Relaxed structures: I-42d AgAlTe2(101) on I41/amd YVO4(100)

2 cells of AgAlTe2(101) on 2 of YVO4(100), with [010] along [001]; the film is strained by +4.5% and −0.9% in the plane and −1.4% along its normal. The learned potential PET-MAD placed the film on the substrate, for up to three pairs of terminations. DFT then relaxed up to 6 Å on each side of the interface, with the rest of the substrate held and the rest of the film rigid, and the same atoms of each slab alone.

The interface (16 Ag, 16 Al, 96 O, 32 Te, 24 V and 24 Y atoms), relaxed in r2SCAN+rVV10:
208
Lattice="6.2837 0 0 0 14.2078 0 0 0 56" pbc="T T F"
O 5.881 0.001 6.617
O 5.119 3.547 6.616
O 5.881 7.105 6.617
O 5.119 10.651 6.616
O 1.136 2.249 7.75
O 1.136 4.851 7.745
O 3.584 5.801 7.748
O 1.136 9.353 7.75
O 1.136 11.954 7.745
O 3.584 12.904 7.748
O 3.581 1.297 7.751
V 6.276 3.55 7.802
V 4.726 7.101 7.805
O 3.581 8.401 7.751
V 6.276 10.654 7.802
V 4.726 14.205 7.805
Y 3.182 3.549 7.942
Y 1.534 7.101 7.941
Y 3.182 10.652 7.942
Y 1.534 14.205 7.941
O 5.217 3.552 9.18
O 5.785 7.098 9.182
O 5.217 10.656 9.18
O 5.785 14.202 9.182
O 2.678 3.553 10.118
O 2.038 7.1 10.119
O 2.678 10.656 10.118
O 2.038 14.204 10.119
V 3.14 0 11.43
Y 6.272 -0.001 11.406
O 4.229 1.308 11.433
O 0.488 2.243 11.433
V 1.575 3.552 11.429
Y 4.727 3.552 11.404
O 0.484 4.859 11.434
O 4.228 5.795 11.438
V 3.14 7.104 11.43
Y 6.272 7.103 11.406
O 4.229 8.412 11.433
O 0.488 9.347 11.433
V 1.575 10.656 11.429
Y 4.727 10.656 11.404
O 0.484 11.963 11.434
O 4.228 12.899 11.438
O 2.048 0 12.735
O 2.665 3.552 12.735
O 2.048 7.104 12.735
O 2.665 10.656 12.735
O 5.807 0 13.66
O 5.189 3.552 13.66
O 5.807 7.104 13.66
O 5.189 10.656 13.66
Y 1.571 0 14.973
V 4.713 0 14.973
O 3.619 1.313 14.973
O 1.094 2.239 14.973
V 0 3.552 14.973
Y 3.142 3.552 14.973
O 1.094 4.865 14.973
O 3.619 5.79 14.973
Y 1.571 7.104 14.973
V 4.713 7.104 14.973
O 3.619 8.417 14.973
O 1.094 9.342 14.973
V 0 10.656 14.973
Y 3.142 10.656 14.973
O 1.094 11.969 14.973
O 3.619 12.894 14.973
O 5.807 0 16.287
O 5.189 3.552 16.287
O 5.807 7.104 16.287
O 5.189 10.656 16.287
O 2.048 0 17.212
O 2.665 3.552 17.212
O 2.048 7.104 17.212
O 2.665 10.656 17.212
Y 0 0 18.525
V 3.142 0 18.525
O 4.236 1.313 18.525
O 0.477 2.239 18.525
V 1.571 3.552 18.525
Y 4.713 3.552 18.525
O 0.477 4.865 18.525
O 4.236 5.79 18.525
Y 0 7.104 18.525
V 3.142 7.104 18.525
O 4.236 8.417 18.525
O 0.477 9.342 18.525
V 1.571 10.656 18.525
Y 4.713 10.656 18.525
O 0.477 11.969 18.525
O 4.236 12.894 18.525
O 2.048 0 19.838
O 2.665 3.552 19.838
O 2.048 7.104 19.838
O 2.665 10.656 19.838
O 5.807 0 20.763
O 5.189 3.552 20.763
O 5.807 7.104 20.763
O 5.189 10.656 20.763
O 3.629 8.412 22.045
O 1.093 9.35 22.041
Y 1.599 0.006 22.099
V 4.733 0.009 22.084
O 3.635 1.311 22.088
O 1.085 2.239 22.066
Y 3.132 3.563 22.075
V 6.276 3.551 22.076
O 1.073 4.865 22.064
O 3.623 5.794 22.064
Y 1.576 7.11 22.077
V 4.713 7.103 22.067
Y 3.154 10.649 22.07
V 0.012 10.663 22.064
O 1.103 11.979 22.074
O 3.64 12.909 22.116
O 5.846 0.026 23.392
O 5.178 3.557 23.391
O 5.809 7.114 23.383
O 5.206 10.637 23.375
O 2.633 3.584 24.276
O 2.055 7.151 24.289
O 2.711 10.523 24.268
O 2.087 0.101 24.429
O 0.546 12.012 25.382
O 0.387 2.21 25.579
V 1.526 3.507 25.605
Y 4.647 3.586 25.591
Y 0.03 7.118 25.565
Y 4.731 10.637 25.588
V 1.622 10.677 25.591
O 4.23 12.925 25.585
Y 6.263 14.185 25.585
O 4.224 5.806 25.656
V 3.117 7.137 25.653
O 0.467 9.383 25.744
V 3.141 0.002 25.757
O 4.258 1.274 25.807
O 0.415 4.838 25.763
O 4.29 8.417 25.754
O 2.64 3.34 26.815
O 1.969 7.124 26.848
O 2.75 10.829 26.805
O 2.02 14.172 27.127
Te 6.149 12.068 28.49
Te 3.625 5.014 28.939
Al 1.52 14.078 28.862
Te 0.201 2.138 29.378
Te 3.409 9.223 29.57
Al 1.707 4.079 30.383
Al 4.411 6.956 30.359
Al 4.607 11.406 30.458
Te 3.133 13.558 30.89
Te 0.495 6.389 31.136
Ag 4.894 1.475 31.581
Ag 1.708 8.879 31.726
Te 3.153 3.532 32.521
Te 6.185 10.808 32.486
Ag 4.79 5.845 33.01
Ag 1.616 12.928 33.137
Te 0.06 0.884 33.94
Te 3.202 7.988 33.94
Al 1.604 2.959 34.543
Al 4.746 10.063 34.543
Te 0.197 5.113 35.221
Te 3.339 12.217 35.221
Al 4.744 0.162 35.902
Al 1.602 7.265 35.902
Te 3.205 2.24 36.506
Te 0.063 9.344 36.506
Ag 4.699 4.479 37.275
Ag 1.557 11.583 37.275
Te 3.091 6.656 37.986
Te 6.233 13.76 37.986
Ag 1.556 1.731 38.698
Ag 4.698 8.835 38.698
Te 0.06 3.971 39.469
Te 3.202 11.075 39.469
Al 1.604 6.046 40.072
Al 4.746 13.15 40.072
Te 3.339 1.096 40.749
Te 0.197 8.2 40.749
Al 4.744 3.248 41.431
Al 1.602 10.352 41.431
Te 3.205 5.327 42.035
Te 0.063 12.431 42.035
Ag 1.557 0.462 42.804
Ag 4.699 7.566 42.804
Te 6.233 2.639 43.515
Te 3.091 9.742 43.515
Ag 1.556 4.818 44.227
Ag 4.698 11.922 44.227
Te 0.06 7.016 45.01
Te 3.202 14.12 45.01
Al 4.768 1.959 45.592
Al 1.626 9.063 45.592
Te 3.372 4.135 46.237
Te 0.231 11.239 46.237
Al 4.814 6.255 47.042
Al 1.672 13.358 47.042
Te 0.208 1.367 47.509
Te 3.35 8.471 47.509
Ag 1.195 4.081 47.889
Ag 4.336 11.185 47.889
Ag 1.407 7.01 48.539
Ag 4.549 14.113 48.539
Te 5.695 5.519 49.359
Te 2.553 12.623 49.359

The strained slab of I-42d AgAlTe2(101) alone (16 Ag, 16 Al and 32 Te atoms), relaxed in r2SCAN+rVV10:
64
Lattice="6.2837 0 0 0 14.2078 0 0 0 34.56" pbc="T T F"
Te 0.094 12.169 6.845
Te 3.235 5.071 6.852
Te 0.175 2.22 7.789
Te 3.316 9.328 7.788
Al 4.336 6.97 8.125
Al 1.191 14.068 8.124
Al 1.63 4.24 8.706
Al 4.774 11.345 8.704
Te 0.199 6.423 9.43
Te 3.339 13.525 9.429
Ag 4.894 1.604 10.007
Ag 1.753 8.71 10.007
Te 3.092 3.607 10.813
Te 6.233 10.712 10.813
Ag 4.722 5.774 11.488
Ag 1.58 12.877 11.489
Te 0.08 0.895 12.294
Te 3.222 7.999 12.294
Al 1.624 2.97 12.897
Al 4.766 10.074 12.897
Te 0.217 5.124 13.575
Te 3.359 12.228 13.575
Al 4.764 0.172 14.257
Al 1.622 7.276 14.257
Te 3.225 2.251 14.86
Te 0.083 9.355 14.86
Ag 4.718 4.49 15.629
Ag 1.577 11.594 15.629
Te 3.111 6.667 16.34
Te 6.253 13.771 16.34
Ag 1.576 1.742 17.052
Ag 4.718 8.846 17.052
Te 0.08 3.982 17.823
Te 3.222 11.086 17.823
Al 1.624 6.057 18.426
Al 4.766 13.161 18.426
Te 3.359 1.107 19.104
Te 0.217 8.211 19.104
Al 4.764 3.259 19.785
Al 1.622 10.363 19.785
Te 3.225 5.338 20.389
Te 0.083 12.441 20.389
Ag 1.577 0.473 21.158
Ag 4.718 7.577 21.158
Te 6.253 2.65 21.869
Te 3.111 9.753 21.869
Ag 1.576 4.829 22.581
Ag 4.718 11.933 22.581
Te 0.08 7.027 23.364
Te 3.222 14.131 23.364
Al 4.788 1.97 23.946
Al 1.646 9.074 23.946
Te 3.393 4.146 24.591
Te 0.251 11.25 24.591
Al 4.834 6.266 25.396
Al 1.692 13.37 25.396
Te 0.228 1.378 25.863
Te 3.37 8.482 25.863
Ag 1.215 4.092 26.243
Ag 4.356 11.196 26.243
Ag 1.427 7.021 26.893
Ag 4.569 14.124 26.893
Te 5.715 5.53 27.713
Te 2.573 12.633 27.713

The interface (16 Ag, 16 Al, 96 O, 32 Te, 24 V and 24 Y atoms), relaxed in r2SCAN+rVV10:
208
Lattice="6.2837 0 0 0 14.2078 0 0 0 56" pbc="T T F"
O 5.881 0.001 6.506
O 5.119 3.547 6.504
O 5.881 7.105 6.506
O 5.119 10.651 6.504
O 3.581 1.297 7.639
O 1.136 2.249 7.638
O 1.136 4.851 7.633
O 3.584 5.801 7.637
O 3.581 8.401 7.639
O 1.136 9.353 7.638
O 1.136 11.954 7.633
O 3.584 12.904 7.637
V 6.276 3.55 7.69
V 4.726 7.101 7.693
V 6.276 10.654 7.69
V 4.726 14.205 7.693
Y 3.182 3.549 7.83
Y 1.534 7.101 7.829
Y 3.182 10.652 7.83
Y 1.534 14.205 7.829
O 5.217 3.552 9.068
O 5.785 7.098 9.07
O 5.217 10.656 9.068
O 5.785 14.202 9.07
O 2.678 3.553 10.006
O 2.038 7.1 10.008
O 2.678 10.656 10.006
O 2.038 14.204 10.008
V 3.14 0 11.318
Y 6.272 -0.001 11.295
O 4.229 1.308 11.321
O 0.488 2.243 11.321
V 1.575 3.552 11.317
Y 4.727 3.552 11.293
O 0.484 4.859 11.323
O 4.228 5.795 11.326
V 3.14 7.104 11.318
Y 6.272 7.103 11.295
O 4.229 8.412 11.321
O 0.488 9.347 11.321
V 1.575 10.656 11.317
Y 4.727 10.656 11.293
O 0.484 11.963 11.323
O 4.228 12.899 11.326
O 2.048 0 12.623
O 2.665 3.552 12.623
O 2.048 7.104 12.623
O 2.665 10.656 12.623
O 5.807 0 13.548
O 5.189 3.552 13.548
O 5.807 7.104 13.548
O 5.189 10.656 13.548
Y 1.571 0 14.861
V 4.713 0 14.861
O 3.619 1.313 14.861
O 1.094 2.239 14.861
V 0 3.552 14.861
Y 3.142 3.552 14.861
O 1.094 4.865 14.861
O 3.619 5.79 14.861
Y 1.571 7.104 14.861
V 4.713 7.104 14.861
O 3.619 8.417 14.861
O 1.094 9.342 14.861
V 0 10.656 14.861
Y 3.142 10.656 14.861
O 1.094 11.969 14.861
O 3.619 12.894 14.861
O 5.807 0 16.175
O 5.189 3.552 16.175
O 5.807 7.104 16.175
O 5.189 10.656 16.175
O 2.048 0 17.1
O 2.665 3.552 17.1
O 2.048 7.104 17.1
O 2.665 10.656 17.1
Y 0 0 18.413
V 3.142 0 18.413
O 4.236 1.313 18.413
O 0.477 2.239 18.413
V 1.571 3.552 18.413
Y 4.713 3.552 18.413
O 0.477 4.865 18.413
O 4.236 5.79 18.413
Y 0 7.104 18.413
V 3.142 7.104 18.413
O 4.236 8.417 18.413
O 0.477 9.342 18.413
V 1.571 10.656 18.413
Y 4.713 10.656 18.413
O 0.477 11.969 18.413
O 4.236 12.894 18.413
O 2.048 0 19.727
O 2.665 3.552 19.727
O 2.048 7.104 19.727
O 2.665 10.656 19.727
O 5.807 0 20.652
O 5.189 3.552 20.652
O 5.807 7.104 20.652
O 5.189 10.656 20.652
O 3.628 1.307 21.946
O 1.087 2.238 21.947
O 1.074 11.967 21.947
O 3.62 12.894 21.94
Y 1.575 -0.001 21.968
Y 3.146 3.549 21.963
V 0.003 3.552 21.959
O 1.095 4.863 21.965
O 3.635 5.795 21.974
Y 1.589 7.104 21.994
V 4.725 7.105 21.968
O 3.632 8.414 21.965
O 1.078 9.342 21.954
Y 3.128 10.655 21.965
V 6.274 10.655 21.963
V 4.71 14.202 21.954
O 5.195 3.538 23.272
O 5.824 7.108 23.28
O 5.173 10.665 23.277
O 5.803 14.193 23.272
O 2.059 -0.001 24.184
O 2.685 3.47 24.177
O 2.071 7.142 24.242
O 2.616 10.678 24.163
O 0.509 4.851 25.432
V 1.602 3.528 25.507
Y 4.722 3.545 25.485
Y 0.01 7.079 25.484
O 0.375 9.319 25.514
V 1.517 10.611 25.503
Y 4.625 10.64 25.463
Y 0.011 14.186 25.45
V 3.106 0.023 25.558
O 4.282 1.298 25.622
O 0.453 2.241 25.594
O 4.258 5.78 25.56
V 3.123 7.085 25.607
O 4.2 12.892 25.635
O 4.262 8.377 25.684
O 0.4 11.939 25.664
O 1.944 0.066 26.745
O 2.632 10.467 26.707
O 2.734 3.572 26.754
O 1.991 7.051 26.846
Te 5.94 4.988 28.634
Te 3.163 12.354 28.921
Ag 1.935 3.649 28.988
Ag 5.165 10.774 29.416
Ag 1.812 6.571 29.451
Te 0.696 9.178 30.441
Ag 4.818 13.823 30.419
Te 3.629 2.209 30.47
Al 5.099 4.357 30.999
Al 2.169 11.373 31.066
Te 3.631 6.495 31.623
Te 0.735 13.508 31.882
Al 5.197 8.55 32.342
Al 1.998 1.558 32.43
Te 0.412 3.608 32.977
Te 3.683 10.603 33.062
Ag 1.95 5.771 33.773
Ag 5.091 12.875 33.773
Te 3.484 0.844 34.484
Te 0.342 7.948 34.484
Ag 5.091 3.023 35.196
Ag 1.949 10.127 35.196
Te 3.595 5.263 35.966
Te 0.453 12.367 35.966
Al 1.997 0.235 36.57
Al 5.139 7.339 36.57
Te 0.59 2.389 37.247
Te 3.732 9.492 37.247
Al 1.995 4.541 37.929
Al 5.137 11.645 37.929
Te 0.456 6.619 38.532
Te 3.598 13.723 38.532
Ag 5.091 1.754 39.302
Ag 1.95 8.858 39.302
Te 3.484 3.931 40.013
Te 0.342 11.035 40.013
Ag 5.091 6.11 40.725
Ag 1.949 13.214 40.725
Te 0.453 1.246 41.495
Te 3.595 8.35 41.495
Al 1.997 3.321 42.099
Al 5.139 10.425 42.099
Te 0.59 5.475 42.776
Te 3.732 12.579 42.776
Al 5.137 0.523 43.458
Al 1.995 7.627 43.458
Te 3.598 2.602 44.061
Te 0.456 9.706 44.061
Ag 5.074 4.834 44.846
Ag 1.933 11.938 44.846
Te 3.455 6.998 45.544
Te 0.314 14.102 45.544
Ag 2.113 1.906 46.34
Ag 5.255 9.01 46.34
Te 0.555 4.185 46.916
Te 3.697 11.289 46.916
Al 1.993 6.365 47.652
Al 5.135 13.469 47.652
Al 4.703 3.627 48.244
Al 1.562 10.731 48.244
Te 3.673 1.277 48.577
Te 0.531 8.381 48.577
Te 3.614 5.548 49.506
Te 0.472 12.652 49.506

The strained slab of I-42d AgAlTe2(101) alone (16 Ag, 16 Al and 32 Te atoms), relaxed in r2SCAN+rVV10:
64
Lattice="6.2837 0 0 0 14.2078 0 0 0 34.56" pbc="T T F"
Te 6.084 5.058 6.854
Te 2.941 12.162 6.854
Ag 1.82 3.571 7.603
Ag 4.961 10.674 7.601
Ag 1.596 6.477 8.317
Ag 4.739 13.579 8.316
Te 3.719 2.1 8.688
Te 0.576 9.205 8.688
Al 5.196 4.303 9.159
Al 2.054 11.408 9.158
Te 3.75 6.418 9.976
Te 0.608 13.522 9.976
Al 2.002 1.498 10.611
Al 5.143 8.602 10.611
Te 0.433 3.547 11.203
Te 3.575 10.652 11.203
Ag 1.929 5.746 11.982
Ag 5.071 12.85 11.982
Te 3.463 0.818 12.693
Te 0.322 7.922 12.693
Ag 5.07 2.998 13.405
Ag 1.928 10.101 13.405
Te 3.574 5.237 14.175
Te 0.432 12.341 14.175
Al 1.977 0.209 14.779
Al 5.118 7.313 14.779
Te 0.569 2.363 15.456
Te 3.711 9.466 15.456
Al 1.974 4.515 16.138
Al 5.116 11.619 16.138
Te 0.435 6.593 16.741
Te 3.577 13.697 16.741
Ag 5.071 1.728 17.511
Ag 1.929 8.832 17.511
Te 3.463 3.905 18.222
Te 0.322 11.009 18.222
Ag 5.07 6.084 18.934
Ag 1.928 13.188 18.934
Te 0.432 1.22 19.704
Te 3.574 8.324 19.704
Al 1.977 3.296 20.308
Al 5.118 10.399 20.308
Te 0.569 5.449 20.985
Te 3.711 12.553 20.985
Al 5.116 0.498 21.667
Al 1.974 7.601 21.667
Te 3.577 2.576 22.27
Te 0.435 9.68 22.27
Ag 5.054 4.808 23.055
Ag 1.912 11.912 23.055
Te 3.435 6.973 23.753
Te 0.293 14.076 23.753
Ag 2.092 1.88 24.549
Ag 5.234 8.984 24.549
Te 0.534 4.159 25.125
Te 3.676 11.263 25.125
Al 1.972 6.339 25.861
Al 5.114 13.443 25.861
Al 4.683 3.601 26.453
Al 1.541 10.705 26.453
Te 3.652 1.251 26.786
Te 0.51 8.355 26.786
Te 3.593 5.522 27.715
Te 0.451 12.626 27.715
